Relaxed surfaces of Co6Sn2B (Fm-3m)

Miller indices refer to the conventional cell with roughly a = 7.5 Å. A slab's termination, or an adsorbate's site, needn't be the most stable one. Unless it was free, the lattice is the bulk crystal's, which may come from another functional.

A (111) slab (4 B, 24 Co and 8 Sn atoms, net moment 0.8 μB), relaxed in r2SCAN:
36
Lattice="5.3176 0 0 -2.6588 4.6052 0 0 0 29.598" pbc="T T F"
Sn 0 3.07 6.832
Co 1.379 0.796 7.106
Co 3.938 0.796 7.106
Co 2.659 3.012 7.106
B 0 0 8.237
Sn 2.659 1.535 9.326
Co 0 1.619 9.365
Co -1.257 3.796 9.365
Co 1.257 3.796 9.365
Co -1.279 2.331 11.47
Co 1.279 2.331 11.47
Co 0 4.547 11.47
Sn 0 0 11.568
B 2.659 1.535 12.626
Sn 0 3.07 13.705
Co 1.282 0.74 13.762
Co 4.035 0.74 13.762
Co 2.659 3.125 13.762
Co 0 1.481 15.836
Co -1.377 3.865 15.836
Co 1.377 3.865 15.836
Sn 2.659 1.535 15.893
B 0 3.07 16.972
Sn 0 0 18.03
Co 2.659 0.058 18.128
Co 1.379 2.274 18.128
Co 3.938 2.274 18.128
Co 1.402 0.809 20.233
Co 3.916 0.809 20.233
Co 2.659 2.986 20.233
Sn 0 3.07 20.272
B 0 0 21.361
Co 0 1.593 22.492
Co -1.279 3.809 22.492
Co 1.279 3.809 22.492
Sn 2.659 1.535 22.766

A (100) slab (6 B, 36 Co and 12 Sn atoms), relaxed in r2SCAN:
54
Lattice="5.3176 0 0 0 10.6467 0 0 0 25.5724" pbc="T T F"
Sn 0 2.654 7.143
Sn 0 7.977 7.143
Co 2.659 2.643 7.576
Co 2.659 7.966 7.576
B 0 5.316 8.784
B 0 10.639 8.784
Co 1.374 1.369 9.044
Co 3.944 1.369 9.044
Co 1.42 3.974 9.015
Co 3.898 3.974 9.015
Co 1.374 6.692 9.044
Co 3.944 6.692 9.044
Co 1.42 9.297 9.015
Co 3.898 9.297 9.015
Co 2.659 2.652 10.827
Co 2.659 7.975 10.827
Sn 2.659 0.007 10.939
Sn 0 2.654 10.912
Co 0 5.309 10.894
Sn 2.659 5.331 10.939
Sn 0 7.978 10.912
Co 0 10.632 10.894
Co 1.269 1.277 12.802
Co 4.049 1.277 12.802
B 2.659 2.656 12.786
Co 1.269 4.035 12.77
Co 4.049 4.035 12.77
Co 1.269 6.6 12.802
Co 4.049 6.6 12.802
B 2.659 7.979 12.786
Co 1.269 9.359 12.77
Co 4.049 9.359 12.77
Sn 2.659 5.304 14.633
Sn 2.659 10.628 14.633
Co 0 0.003 14.679
Sn 0 2.658 14.66
Co 2.659 2.66 14.746
Co 0 5.326 14.679
Sn 0 7.981 14.66
Co 2.659 7.983 14.746
Co 1.374 3.943 16.528
Co 3.944 3.943 16.528
Co 1.374 9.267 16.528
Co 3.944 9.267 16.528
Co 1.42 1.338 16.557
Co 3.898 1.338 16.557
Co 1.42 6.661 16.557
Co 3.898 6.661 16.557
B 0 5.319 16.788
B 0 10.642 16.788
Co 2.659 2.669 17.997
Co 2.659 7.992 17.997
Sn 0 2.658 18.43
Sn 0 7.981 18.43

A (110) slab (8 B, 48 Co and 16 Sn atoms), relaxed in r2SCAN:
72
Lattice="9.2103 0 0 3.0701 8.6977 0 0 0 24.8133" pbc="T T F"
Co 8.343 1.246 7.442
Co 7.007 3.102 7.442
Co 5.273 5.595 7.442
Co 3.937 7.451 7.442
B 4.605 0 8.328
Sn 1.63 1.124 8.306
Sn 4.51 3.225 8.306
B 1.535 4.349 8.328
Sn 7.77 5.472 8.306
Sn 10.65 7.574 8.306
Co 6.17 1.125 8.46
Co 9.181 3.224 8.46
Co 3.1 5.474 8.46
Co 6.11 7.573 8.46
Co 3.828 1.139 9.717
Co 8.407 1.125 9.741
Co 2.312 3.21 9.717
Co 6.944 3.224 9.741
Co 5.337 5.474 9.741
Co 9.968 5.488 9.717
Co 3.874 7.572 9.741
Co 8.453 7.559 9.717
Co 1.591 1.134 11.034
Co 4.549 3.215 11.034
Co 7.731 5.482 11.034
Co 10.69 7.564 11.034
B 0 0 11.124
Sn 6.129 1.068 11.106
Sn 9.222 3.281 11.106
B 6.14 4.349 11.124
Sn 3.059 5.417 11.106
Sn 6.152 7.63 11.106
Co 3.806 1.144 12.32
Co 2.334 3.205 12.32
Co 9.946 5.493 12.32
Co 8.474 7.554 12.32
Co 8.411 1.144 12.493
Co 6.939 3.205 12.493
Co 5.341 5.493 12.493
Co 3.869 7.554 12.493
B 4.605 0 13.689
Sn 1.524 1.068 13.708
Sn 4.617 3.281 13.708
B 1.535 4.349 13.689
Sn 7.664 5.417 13.708
Sn 10.757 7.63 13.708
Co 6.196 1.134 13.78
Co 9.154 3.215 13.78
Co 3.126 5.482 13.78
Co 6.084 7.564 13.78
Co 3.802 1.125 15.072
Co 8.433 1.139 15.096
Co 2.339 3.224 15.072
Co 6.917 3.21 15.096
Co 5.363 5.488 15.096
Co 9.942 5.474 15.072
Co 3.847 7.559 15.096
Co 8.479 7.572 15.072
Co 1.565 1.125 16.353
Co 4.575 3.224 16.353
Co 7.705 5.474 16.353
Co 10.716 7.573 16.353
B 0 0 16.485
Sn 6.235 1.124 16.507
Sn 9.115 3.225 16.507
B 6.14 4.349 16.485
Sn 3.165 5.472 16.507
Sn 6.045 7.574 16.507
Co 3.738 1.246 17.371
Co 2.402 3.102 17.371
Co 9.878 5.595 17.371
Co 8.542 7.451 17.371

A (331) slab (6 B, 36 Co and 12 Sn atoms, net moment 0.9 μB), relaxed in r2SCAN:
54
Lattice="5.3176 0 0 2.6588 11.6 0 0 0 25.6104" pbc="T T F"
Co 4.093 11.289 7.331
Co 6.542 11.289 7.331
Sn 2.659 1.968 7.601
Co 5.318 1.863 8.09
Sn 5.318 9.352 8.53
B 2.659 11.566 8.573
Co 1.275 3.862 8.884
Co 4.042 3.862 8.884
Co 2.659 9.641 8.968
Sn 5.318 6.092 9.564
Co 2.659 6.163 9.82
Co 1.458 0.323 9.89
Co 3.86 0.323 9.89
B 2.659 4.277 10.195
Co 3.982 8.207 10.463
Co 6.653 8.207 10.463
Co 2.659 2.346 10.625
Sn 5.318 2.462 10.711
Co 5.318 10.443 11.416
Sn 2.659 10.328 11.504
Co 1.276 4.604 11.568
Co 4.042 4.604 11.568
B 5.318 8.522 11.846
Co 5.318 6.618 12.297
Sn 2.659 6.768 12.35
Co 1.338 0.9 12.358
Co 3.98 0.9 12.358
Sn 2.659 3.014 13.261
Co 5.318 3.164 13.313
Co 3.98 8.883 13.252
Co 6.656 8.883 13.252
B 5.318 1.26 13.764
Co 1.276 5.178 14.042
Co 4.042 5.178 14.042
Sn 5.318 11.055 14.106
Co 2.659 10.939 14.194
Sn 5.318 7.32 14.899
Co 2.659 7.436 14.985
Co 1.336 1.575 15.147
Co 3.982 1.575 15.147
B 2.659 5.505 15.415
Co 3.86 9.46 15.721
Co 6.775 9.46 15.721
Co 2.659 3.619 15.791
Sn 5.318 3.691 16.046
Co 2.659 0.142 16.642
Co 4.042 5.921 16.726
Co 6.593 5.921 16.726
B 5.318 9.816 17.037
Sn 5.318 0.431 17.08
Co 5.318 7.92 17.521
Sn 2.659 7.814 18.01
Co 3.883 10.093 18.28
Co 6.752 10.093 18.28
